Relaxed structures: P-43m Cu3VSe4(110) on Pca21 Bi2MoO6(100)

2 cells of Cu3VSe4(110) on 1 of Bi2MoO6(100), with [001] along [001]; the film is strained by +3.2% and −1.3% in the plane and −1.0% along its normal. The learned potential PET-MAD placed the film on the substrate, for up to three pairs of terminations. DFT then relaxed up to 6 Å on each side of the interface, with the rest of the substrate held and the rest of the film rigid, and the same atoms of each slab alone.

The interface (28 Bi, 36 Cu, 14 Mo, 84 O, 48 Se and 12 V atoms), relaxed in r2SCAN+rVV10:
222
Lattice="5.4732 0 0 0 16.1837 0 0 0 57.6" pbc="T T F"
O 1.624 3.781 7.099
O 3.43 8.178 7.206
O 3.705 16.052 7.297
O 3.981 12.137 7.478
O 3.804 5.355 7.809
O 0.824 13.597 7.78
Bi 5.026 7.144 7.939
Bi 5.065 1.064 8.342
Mo 2.658 4.096 8.411
O 0.509 10.443 8.366
Mo 5.419 12.181 8.43
Bi 2.826 14.689 8.628
Bi 2.803 9.565 8.713
O 3.338 2.436 8.807
O 1.557 4.737 9.646
O 1.487 16.095 9.63
O 1.954 12.257 9.739
O 4.358 8.046 9.759
O 1.628 8.136 9.851
O 4.222 16.116 9.948
O 4.722 12.564 10.059
O 4.208 4.489 10.296
O 0.53 2.418 10.665
Bi 2.562 1.271 11.026
O 3.418 10.359 10.951
Bi 0.109 9.263 11.163
Mo 2.841 12.104 11.238
Mo 0.1 4.115 11.295
Bi 2.722 6.794 11.293
Bi 5.439 14.885 11.408
O 3.192 13.905 11.616
O 0.62 5.869 11.71
O 2.038 3.732 12.38
O 1.507 11.815 12.364
O 1.528 0.029 12.523
O 4.361 8.111 12.545
O 4.282 0.02 12.663
O 1.613 8.12 12.651
O 4.769 3.781 12.851
O 4.203 11.854 12.948
O 0.512 13.889 13.609
O 3.339 5.826 13.678
Mo 2.839 4.055 13.933
Bi 0.076 6.828 13.886
Bi 2.755 14.916 13.867
Mo 0.102 12.129 14.028
Bi 0.018 1.268 14.094
Bi 2.813 9.356 14.076
O 0.602 10.358 14.283
O 3.249 2.294 14.353
O 1.467 4.33 15.014
O 2.032 12.403 15.11
O 4.35 8.064 15.31
O 1.545 16.163 15.299
O 1.613 8.064 15.389
O 4.282 16.163 15.4
O 4.769 12.403 15.588
O 4.203 4.33 15.685
O 0.512 2.294 16.346
O 3.339 10.358 16.416
Bi 2.755 1.268 16.604
Bi 0.076 9.356 16.623
Mo 2.839 12.129 16.67
Mo 0.102 4.055 16.765
Bi 2.813 6.828 16.813
Bi 0.018 14.916 16.831
O 0.602 5.826 17.02
O 3.249 13.889 17.09
O 2.032 3.781 17.848
O 1.467 11.854 17.751
O 1.545 0.02 18.036
O 4.35 8.12 18.047
O 4.282 0.02 18.137
O 1.613 8.12 18.126
O 4.769 3.781 18.325
O 4.203 11.854 18.422
O 0.512 13.889 19.083
O 3.339 5.826 19.153
Bi 2.755 14.916 19.341
Mo 2.839 4.055 19.407
Bi 0.076 6.828 19.36
Mo 0.102 12.129 19.503
Bi 0.018 1.268 19.569
Bi 2.813 9.356 19.55
O 3.249 2.294 19.827
O 0.602 10.358 19.757
O 1.467 4.33 20.488
O 2.032 12.403 20.585
O 1.618 8.022 20.812
O 4.367 8.042 20.826
O 1.545 16.16 20.758
O 4.282 16.163 20.91
O 4.235 4.434 21.112
O 4.773 12.413 21.051
O 0.441 2.281 21.806
O 3.313 10.301 21.758
Bi 2.734 1.283 22.036
Bi 5.471 9.457 22.061
Bi 2.828 6.867 22.249
Mo 2.849 12.095 22.156
Mo 0.008 4.002 22.284
Bi 5.391 14.918 22.377
O 0.788 5.609 22.716
O 3.268 13.809 22.701
O 1.555 11.721 23.259
O 1.393 0.108 23.468
O 1.582 8.161 23.463
O 4.193 0.049 23.719
O 4.482 3.716 23.687
O 4.324 8.239 23.69
O 4.375 11.527 23.695
O 1.775 3.123 23.861
O 3.02 5.86 24.634
O 0.482 13.914 24.671
Bi 0.282 1.518 24.846
Bi 0.242 6.917 24.873
Bi 2.73 9.454 24.892
Bi 2.685 15.173 25
Mo 5.251 12.294 25.083
Mo 2.541 4.216 25.164
O 1.938 0.762 25.907
O 0.838 11.111 25.909
O 1.354 8.321 25.999
O 1.119 4.523 26.093
O 3.984 12.646 26.178
O 3.64 3.379 26.266
Se 4.152 8.26 27.24
Cu 3.208 1.822 27.293
Cu 0.584 9.688 27.286
Se 4.568 16.071 27.325
Se 1.639 6.293 29.097
Se 1.875 14.291 29.098
V 3.147 0.006 29.207
Se 1.815 1.948 29.172
V 2.896 8.193 29.225
Cu 0.194 8.193 29.253
Se 1.636 10.145 29.311
Cu 0.44 16.167 29.296
Se 4.368 4.117 31.135
Cu 2.974 6.087 31.059
Se 4.279 8.114 31.133
Se 4.394 12.197 31.145
Cu 3.093 14.21 31.133
Se 4.444 0.03 31.167
Cu 3.13 2.058 31.154
Cu 3.123 10.185 31.191
Se 1.695 2.183 33.07
Cu 0.297 4.112 33.071
V 3.035 4.111 33.07
Se 1.699 6.04 33.07
Se 1.695 10.274 33.07
Cu 0.297 12.204 33.071
V 3.035 12.203 33.07
Se 1.699 14.132 33.07
Se 4.377 0.064 35.021
Cu 3.078 2.087 35.01
Se 4.376 4.11 35.002
Cu 3.078 6.134 35.012
Se 4.377 8.156 35.021
Cu 3.078 10.179 35.01
Se 4.376 12.202 35.002
Cu 3.078 14.226 35.012
Cu 0.297 0.066 36.953
V 3.035 0.065 36.952
Se 1.699 1.994 36.952
Se 1.695 6.229 36.952
Cu 0.297 8.158 36.953
V 3.035 8.157 36.952
Se 1.699 10.086 36.952
Se 1.695 14.32 36.952
Se 4.376 0.065 38.885
Cu 3.078 2.088 38.894
Se 4.377 4.11 38.903
Cu 3.078 6.133 38.892
Se 4.376 8.156 38.885
Cu 3.078 10.18 38.894
Se 4.377 12.202 38.903
Cu 3.078 14.225 38.892
Se 1.695 2.183 40.835
Cu 0.297 4.112 40.835
V 3.035 4.111 40.834
Se 1.699 6.04 40.834
Se 1.695 10.274 40.835
Cu 0.297 12.204 40.835
V 3.035 12.203 40.834
Se 1.699 14.132 40.834
Se 4.377 0.064 42.785
Cu 3.078 2.087 42.774
Se 4.376 4.11 42.767
Cu 3.078 6.134 42.777
Se 4.377 8.156 42.785
Cu 3.078 10.179 42.774
Se 4.376 12.202 42.767
Cu 3.078 14.226 42.777
Cu 0.297 0.066 44.718
V 3.035 0.065 44.717
Se 1.699 1.994 44.717
Se 1.695 6.229 44.717
Cu 0.297 8.158 44.718
V 3.035 8.157 44.717
Se 1.699 10.086 44.717
Se 1.695 14.32 44.717
Se 4.374 0.066 46.648
Cu 3.099 6.125 46.649
Se 4.374 8.158 46.648
Cu 3.099 14.217 46.649
Cu 3.037 2.069 46.68
Se 4.365 4.08 46.655
Cu 3.037 10.161 46.68
Se 4.365 12.172 46.655
Se 1.654 6.092 48.548
Se 1.654 14.184 48.548
Cu 0.296 4.098 48.589
V 3.021 4.083 48.58
Cu 0.296 12.19 48.589
V 3.021 12.175 48.58
Se 1.744 2.201 48.676
Se 1.744 10.293 48.676
Cu 3.369 6.104 50.06
Cu 3.369 14.196 50.06
Se 4.37 4.114 50.516
Se 4.37 12.206 50.516

The strained slab of P-43m Cu3VSe4(110) alone (36 Cu, 48 Se and 12 V atoms), relaxed in r2SCAN+rVV10:
96
Lattice="5.4732 0 0 0 16.1837 0 0 0 36" pbc="T T F"
Se 4.406 0.561 6.498
Se 4.406 8.653 6.498
Se 1.863 6.279 7.95
Se 1.863 14.371 7.95
V 3.053 0.153 8.249
Se 1.724 2.083 8.225
V 3.053 8.245 8.249
Se 1.724 10.175 8.225
Cu 0.369 8.045 8.321
Cu 0.369 16.137 8.321
Cu 4.837 2.199 8.466
Cu 4.838 10.291 8.467
Cu 2.987 6.087 10.029
Cu 2.987 14.179 10.029
Se 4.391 4.101 10.087
Se 4.391 12.192 10.087
Cu 3.068 2.026 10.177
Cu 3.068 10.118 10.177
Se 4.364 8.073 10.251
Se 4.364 16.165 10.251
Se 1.687 2.169 12.043
Cu 0.29 4.099 12.044
V 3.027 4.098 12.043
Se 1.691 6.027 12.043
Se 1.687 10.261 12.043
Cu 0.29 12.191 12.044
V 3.027 12.19 12.043
Se 1.691 14.119 12.043
Se 4.369 0.051 13.994
Cu 3.071 2.074 13.983
Se 4.368 4.097 13.976
Cu 3.07 6.121 13.985
Se 4.369 8.143 13.994
Cu 3.071 10.166 13.983
Se 4.368 12.189 13.976
Cu 3.07 14.213 13.985
Cu 0.29 0.053 15.926
V 3.027 0.052 15.925
Se 1.691 1.981 15.925
Se 1.687 6.215 15.926
Cu 0.29 8.145 15.926
V 3.027 8.143 15.925
Se 1.691 10.073 15.925
Se 1.687 14.307 15.926
Se 4.368 0.051 17.858
Cu 3.07 2.075 17.868
Se 4.369 4.097 17.876
Cu 3.071 6.12 17.865
Se 4.368 8.143 17.858
Cu 3.07 10.167 17.868
Se 4.369 12.189 17.876
Cu 3.071 14.212 17.865
Se 1.687 2.169 19.808
Cu 0.29 4.099 19.809
V 3.027 4.098 19.808
Se 1.691 6.027 19.807
Se 1.687 10.261 19.808
Cu 0.29 12.191 19.809
V 3.027 12.19 19.808
Se 1.691 14.119 19.807
Cu 3.071 2.074 21.748
Se 4.368 4.097 21.74
Cu 3.07 6.121 21.75
Cu 3.071 10.166 21.748
Se 4.368 12.189 21.74
Cu 3.07 14.213 21.75
Se 4.369 0.051 21.758
Se 4.369 8.143 21.758
Cu 0.29 0.053 23.691
V 3.027 0.052 23.69
Se 1.691 1.981 23.69
Se 1.687 6.215 23.69
Cu 0.29 8.145 23.691
V 3.027 8.143 23.69
Se 1.691 10.073 23.69
Se 1.687 14.307 23.69
Se 4.367 0.053 25.621
Se 4.357 4.067 25.628
Cu 3.092 6.112 25.622
Se 4.367 8.144 25.621
Se 4.357 12.159 25.628
Cu 3.092 14.204 25.622
Cu 3.029 2.056 25.654
Cu 3.029 10.147 25.654
Se 1.646 6.079 27.521
Se 1.646 14.171 27.521
Se 1.736 2.188 27.65
Cu 0.289 4.085 27.562
V 3.014 4.07 27.553
Se 1.736 10.28 27.65
Cu 0.289 12.177 27.562
V 3.014 12.162 27.553
Cu 3.362 6.091 29.033
Cu 3.362 14.183 29.033
Se 4.362 4.101 29.489
Se 4.362 12.193 29.489

The interface (28 Bi, 36 Cu, 14 Mo, 84 O, 48 Se and 12 V atoms), relaxed in r2SCAN+rVV10:
222
Lattice="5.4732 0 0 0 16.1837 0 0 0 57.6" pbc="T T F"
O 1.388 3.936 7.05
O 3.586 8.004 7.132
O 0.902 16.088 7.163
O 3.848 11.896 7.513
O 0.733 13.334 7.467
O 3.807 5.182 7.745
Bi 5.079 6.893 7.959
Bi 2.241 14.816 8.03
Mo 2.512 4.048 8.33
Mo 5.298 12.094 8.417
Bi 0.128 1.257 8.621
Bi 2.868 9.384 8.626
O 0.443 10.417 8.593
O 2.944 2.339 8.667
O 1.526 4.748 9.65
O 4.346 7.994 9.711
O 1.915 12.646 9.668
O 1.549 16.076 9.732
O 1.623 8.059 9.831
O 4.31 16.15 9.787
O 4.697 12.695 9.993
O 4.221 4.329 10.208
O 0.606 2.365 10.709
O 3.387 10.49 10.705
Bi 2.805 1.182 11.049
Bi 0.122 9.237 11.088
Mo 2.813 12.214 11.118
Mo 0.114 4.093 11.246
Bi 2.712 6.739 11.288
Bi 5.445 14.879 11.318
O 0.562 5.871 11.664
O 3.238 13.934 11.66
O 1.498 11.825 12.236
O 2.051 3.772 12.324
O 1.563 0.031 12.488
O 4.346 8.113 12.49
O 4.282 0.02 12.61
O 1.613 8.12 12.598
O 4.769 3.781 12.798
O 4.203 11.854 12.895
O 3.339 5.826 13.625
O 0.512 13.889 13.556
Bi 0.076 6.828 13.832
Bi 2.755 14.916 13.814
Mo 2.839 4.055 13.88
Bi 0.018 1.268 14.041
Bi 2.813 9.356 14.023
Mo 0.102 12.129 13.975
O 0.602 10.358 14.23
O 3.249 2.294 14.3
O 1.467 4.33 14.96
O 2.032 12.403 15.057
O 1.545 16.163 15.245
O 1.613 8.064 15.336
O 4.35 8.064 15.257
O 4.282 16.163 15.347
O 4.769 12.403 15.535
O 4.203 4.33 15.632
O 0.512 2.294 16.293
O 3.339 10.358 16.362
Bi 2.755 1.268 16.551
Bi 0.076 9.356 16.57
Mo 2.839 12.129 16.617
Mo 0.102 4.055 16.712
Bi 2.813 6.828 16.76
Bi 0.018 14.916 16.778
O 0.602 5.826 16.967
O 3.249 13.889 17.037
O 1.467 11.854 17.698
O 2.032 3.781 17.795
O 1.545 0.02 17.983
O 4.35 8.12 17.994
O 4.282 0.02 18.084
O 1.613 8.12 18.073
O 4.769 3.781 18.272
O 4.203 11.854 18.369
O 0.512 13.889 19.03
O 3.339 5.826 19.1
Bi 0.076 6.828 19.307
Bi 2.755 14.916 19.288
Mo 2.839 4.055 19.354
Mo 0.102 12.129 19.449
Bi 0.018 1.268 19.515
Bi 2.813 9.356 19.497
O 0.602 10.358 19.704
O 3.249 2.294 19.774
O 1.467 4.33 20.435
O 2.032 12.403 20.532
O 1.521 16.164 20.696
O 1.611 8.008 20.758
O 4.352 8.021 20.787
O 4.266 16.181 20.839
O 4.755 12.414 20.989
O 4.237 4.386 21.101
O 0.493 2.288 21.707
O 3.315 10.283 21.691
Bi 2.695 1.312 22.009
Bi 0.002 9.443 22.01
Mo 2.861 12.077 22.094
Mo 0.069 4 22.234
Bi 2.791 6.848 22.191
Bi 0.024 14.986 22.259
O 0.713 5.697 22.591
O 3.242 13.78 22.71
O 1.594 11.641 23.215
O 1.53 16.165 23.345
O 1.64 8.257 23.407
O 4.301 0.053 23.617
O 1.867 3.42 23.567
O 4.413 11.501 23.583
O 4.565 3.635 23.668
O 4.4 8.279 23.727
O 0.536 13.854 24.544
O 2.878 5.936 24.623
Bi 2.745 15.115 24.701
Bi 2.81 9.492 24.77
Bi 0.365 6.99 24.947
Mo 5.278 12.272 24.978
Mo 2.449 4.259 25.053
Bi 4.784 1.763 25.247
O 2.811 1.002 25.532
O 0.831 11.08 25.841
O 1.002 4.442 25.98
O 1.649 8.299 26.016
O 3.994 12.66 26.043
O 3.639 3.453 26.136
Cu 1.781 1.003 27.105
Cu 0.634 9.787 27.264
Se 5.236 15.821 27.281
Se 4.47 8.091 27.371
Se 1.748 6.13 29.079
Se 2.276 1.825 29.228
V 0.488 8.034 29.225
Se 1.871 9.948 29.231
Se 2.24 14.155 29.238
Cu 3.692 16.058 29.158
V 0.965 16.051 29.287
Cu 3.205 7.969 29.379
Cu 0.753 1.972 31.112
Cu 0.78 14.033 31.116
Se 5.011 16.09 31.135
Se 4.866 3.946 31.157
Cu 0.629 6.011 31.165
Se 4.711 7.996 31.221
Cu 0.576 10.001 31.22
Se 4.857 12.078 31.162
Se 2.072 2.034 33.089
V 0.732 3.963 33.089
Cu 3.469 3.964 33.09
Se 2.068 5.892 33.089
Se 2.072 10.126 33.089
V 0.732 12.055 33.089
Cu 3.469 12.056 33.09
Se 2.068 13.984 33.089
Cu 0.688 1.939 35.029
Se 4.864 3.962 35.021
Cu 0.689 5.986 35.031
Se 4.863 8.008 35.039
Cu 0.688 10.031 35.029
Se 4.864 12.054 35.021
Cu 0.689 14.078 35.031
Se 4.863 16.1 35.039
Se 2.068 1.846 36.971
Se 2.072 6.08 36.971
V 0.732 8.008 36.971
Cu 3.469 8.01 36.972
Se 2.068 9.938 36.971
Se 2.072 14.172 36.971
V 0.732 16.1 36.971
Cu 3.469 16.102 36.972
Cu 0.689 1.94 38.913
Se 4.863 3.962 38.922
Cu 0.688 5.985 38.911
Se 4.864 8.008 38.903
Cu 0.689 10.032 38.913
Se 4.863 12.054 38.922
Cu 0.688 14.077 38.911
Se 4.864 16.1 38.903
Se 2.072 2.034 40.853
V 0.732 3.963 40.853
Cu 3.469 3.964 40.854
Se 2.068 5.892 40.853
Se 2.072 10.126 40.853
V 0.732 12.055 40.853
Cu 3.469 12.056 40.854
Se 2.068 13.984 40.853
Cu 0.688 1.939 42.793
Se 4.864 3.962 42.786
Cu 0.689 5.986 42.795
Se 4.863 8.008 42.804
Cu 0.688 10.031 42.793
Se 4.864 12.054 42.786
Cu 0.689 14.078 42.795
Se 4.863 16.1 42.804
Se 2.068 1.846 44.735
Se 2.072 6.08 44.736
V 0.732 8.008 44.736
Cu 3.469 8.01 44.736
Se 2.068 9.938 44.735
Se 2.072 14.172 44.736
V 0.732 16.1 44.736
Cu 3.469 16.102 44.736
Cu 0.73 1.921 46.699
Se 4.875 3.932 46.674
Cu 0.667 5.977 46.667
Se 4.866 8.009 46.667
Cu 0.73 10.012 46.699
Se 4.875 12.024 46.674
Cu 0.667 14.069 46.667
Se 4.866 16.101 46.667
V 0.745 3.935 48.599
Cu 3.47 3.95 48.608
Se 2.113 5.944 48.567
V 0.745 12.027 48.599
Cu 3.47 12.042 48.608
Se 2.113 14.036 48.567
Se 2.023 2.053 48.695
Se 2.023 10.145 48.695
Cu 0.397 5.956 50.079
Cu 0.397 14.048 50.079
Se 4.87 3.966 50.534
Se 4.87 12.058 50.534

The interface (28 Bi, 36 Cu, 14 Mo, 84 O, 48 Se and 12 V atoms), relaxed in r2SCAN+rVV10:
222
Lattice="5.4732 0 0 0 16.1837 0 0 0 57.6" pbc="T T F"
O 0.641 2.631 6.536
O 3.973 4.407 6.582
Mo 5.419 3.985 7.435
Bi 2.608 1.427 7.472
O 0.845 5.534 7.628
Bi 2.945 6.802 7.667
O 1.353 0.148 8.541
O 2.049 3.17 8.681
O 4.317 8.051 8.743
O 3.936 0.397 8.808
O 1.659 8 8.819
O 4.774 3.413 9.025
O 4.006 11.87 9.19
O 0.697 13.583 9.333
O 3.322 5.587 9.4
Bi 2.605 14.966 9.804
Bi 0.158 6.933 10.02
Mo 2.899 3.902 10.14
Bi 2.876 9.364 10.142
Mo 5.433 12.153 10.126
Bi 5.423 1.206 10.158
O 0.657 10.473 10.285
O 3.328 2.275 10.772
O 1.552 4.372 11.147
O 2 12.529 11.297
O 1.579 16.036 11.368
O 1.621 8.087 11.511
O 4.366 8.083 11.452
O 4.278 16.048 11.513
O 4.766 12.605 11.727
O 4.264 4.445 11.75
O 3.389 10.415 12.448
O 0.501 2.339 12.465
Bi 2.804 1.132 12.757
Bi 0.058 9.381 12.771
Mo 2.824 12.169 12.788
Mo 0.102 4.055 12.916
Bi 2.813 6.828 12.964
Bi 0.018 14.916 12.982
O 0.602 5.826 13.171
O 3.249 13.889 13.241
O 1.467 11.854 13.902
O 2.032 3.781 13.998
O 1.545 0.02 14.187
O 4.35 8.12 14.198
O 4.282 0.02 14.288
O 1.613 8.12 14.277
O 4.769 3.781 14.476
O 4.203 11.854 14.573
O 0.512 13.889 15.234
O 3.339 5.826 15.303
Bi 0.076 6.828 15.511
Bi 2.755 14.916 15.492
Mo 2.839 4.055 15.558
Bi 0.018 1.268 15.719
Bi 2.813 9.356 15.701
Mo 0.102 12.129 15.653
O 0.602 10.358 15.908
O 3.249 2.294 15.978
O 1.467 4.33 16.639
O 2.032 12.403 16.735
O 4.35 8.064 16.935
O 1.545 16.163 16.924
O 1.613 8.064 17.014
O 4.282 16.163 17.025
O 4.769 12.403 17.213
O 4.203 4.33 17.31
O 0.512 2.294 17.971
O 3.339 10.358 18.041
Bi 2.755 1.268 18.229
Bi 0.076 9.356 18.248
Mo 2.839 12.129 18.295
Mo 0.102 4.055 18.39
Bi 2.813 6.828 18.438
Bi 0.018 14.916 18.456
O 0.602 5.826 18.645
O 3.249 13.889 18.715
O 1.467 11.854 19.376
O 2.032 3.781 19.473
O 1.545 0.02 19.661
O 4.35 8.12 19.672
O 4.282 0.02 19.762
O 1.613 8.12 19.751
O 4.769 3.781 19.95
O 4.203 11.854 20.047
O 0.512 13.889 20.708
O 3.339 5.826 20.778
Mo 2.805 4.068 21.047
Bi 0.063 6.867 20.957
Bi 2.765 14.894 20.973
Bi 0.008 1.201 21.182
Bi 2.801 9.426 21.203
Mo 5.418 12.257 21.236
O 3.294 2.354 21.492
O 0.78 10.727 21.718
O 1.465 4.391 22.14
O 4.329 8.177 22.352
O 1.534 8.193 22.455
O 1.49 16.009 22.467
O 4.256 16.062 22.454
O 4.452 12.712 22.6
O 4.18 4.436 22.956
O 0.548 2.286 23.348
O 3.205 10.417 23.578
O 1.802 13.05 23.555
Bi 2.821 1.136 23.84
Bi 2.817 6.89 23.84
Bi 0.105 9.326 23.828
Bi 0.103 14.893 23.934
Mo 5.43 3.824 24.013
Mo 2.749 11.89 24.549
O 0.827 5.272 24.71
O 4.329 7.938 24.97
O 1.462 0.006 25.149
O 4.342 0.179 25.148
O 1.443 7.938 25.114
O 4.101 12.664 25.285
O 4.563 3.095 25.411
O 1.877 2.787 25.698
O 3.528 5.528 25.812
O 1.724 11.25 25.873
Bi 0.079 6.815 26.347
Bi 0.217 1.214 26.42
Mo 2.668 4.166 26.638
O 1.305 4.882 27.418
Cu 1.668 10.336 27.554
Se 2.978 8.418 27.821
Se 2.994 0.057 28.043
O 3.669 3.614 27.978
Cu 2.74 2.268 28.907
Se 0.376 10.574 29.536
V 1.657 8.582 29.705
Cu 4.407 8.653 29.74
Se 0.47 2.266 29.793
Se 0.308 6.714 29.769
Se 0.35 14.576 29.819
Cu 4.449 0.334 29.942
V 1.693 0.238 29.951
Cu 1.624 10.581 31.619
Se 3.016 4.475 31.71
Cu 1.705 6.533 31.691
Se 2.976 8.595 31.65
Se 3.03 12.511 31.721
Cu 1.718 14.483 31.747
Cu 1.814 2.385 31.753
Se 3.041 0.308 31.871
Se 0.336 2.508 33.647
V 1.676 4.436 33.647
Cu 4.412 4.438 33.647
Se 0.34 6.366 33.646
Se 0.336 10.6 33.647
V 1.676 12.528 33.647
Cu 4.412 12.53 33.647
Se 0.34 14.458 33.646
Se 3.018 0.39 35.597
Cu 1.72 2.413 35.586
Se 3.017 4.436 35.579
Cu 1.719 6.46 35.589
Se 3.018 8.482 35.597
Cu 1.72 10.505 35.586
Se 3.017 12.528 35.579
Cu 1.719 14.552 35.589
V 1.676 0.391 37.529
Cu 4.412 0.392 37.53
Se 0.34 2.32 37.529
Se 0.336 6.554 37.529
V 1.676 8.482 37.529
Cu 4.412 8.484 37.53
Se 0.34 10.412 37.529
Se 0.336 14.646 37.529
Se 3.017 0.39 39.461
Cu 1.719 2.414 39.471
Se 3.018 4.436 39.48
Cu 1.72 6.459 39.469
Se 3.017 8.482 39.461
Cu 1.719 10.506 39.471
Se 3.018 12.528 39.48
Cu 1.72 14.551 39.469
Se 0.336 2.508 41.411
V 1.676 4.436 41.411
Cu 4.412 4.438 41.412
Se 0.34 6.366 41.411
Se 0.336 10.6 41.411
V 1.676 12.528 41.411
Cu 4.412 12.53 41.412
Se 0.34 14.458 41.411
Se 3.017 4.436 43.344
Se 3.017 12.528 43.344
Se 3.018 0.39 43.362
Cu 1.72 2.413 43.351
Cu 1.719 6.46 43.353
Se 3.018 8.482 43.362
Cu 1.72 10.505 43.351
Cu 1.719 14.552 43.353
V 1.676 0.391 45.294
Cu 4.412 0.392 45.294
Se 0.34 2.32 45.293
Se 0.336 6.554 45.294
V 1.676 8.482 45.294
Cu 4.412 8.484 45.294
Se 0.34 10.412 45.293
Se 0.336 14.646 45.294
Se 3.015 0.391 47.225
Se 3.006 4.406 47.231
Cu 1.74 6.451 47.225
Se 3.015 8.483 47.225
Se 3.006 12.498 47.231
Cu 1.74 14.543 47.225
Cu 1.678 2.394 47.257
Cu 1.678 10.486 47.257
Se 0.295 6.418 49.125
Se 0.295 14.51 49.125
V 1.663 4.409 49.157
Cu 4.411 4.424 49.165
V 1.663 12.5 49.157
Cu 4.411 12.515 49.165
Se 0.385 2.527 49.253
Se 0.385 10.619 49.253
Cu 2.01 6.43 50.636
Cu 2.01 14.522 50.636
Se 3.011 4.44 51.092
Se 3.011 12.532 51.092
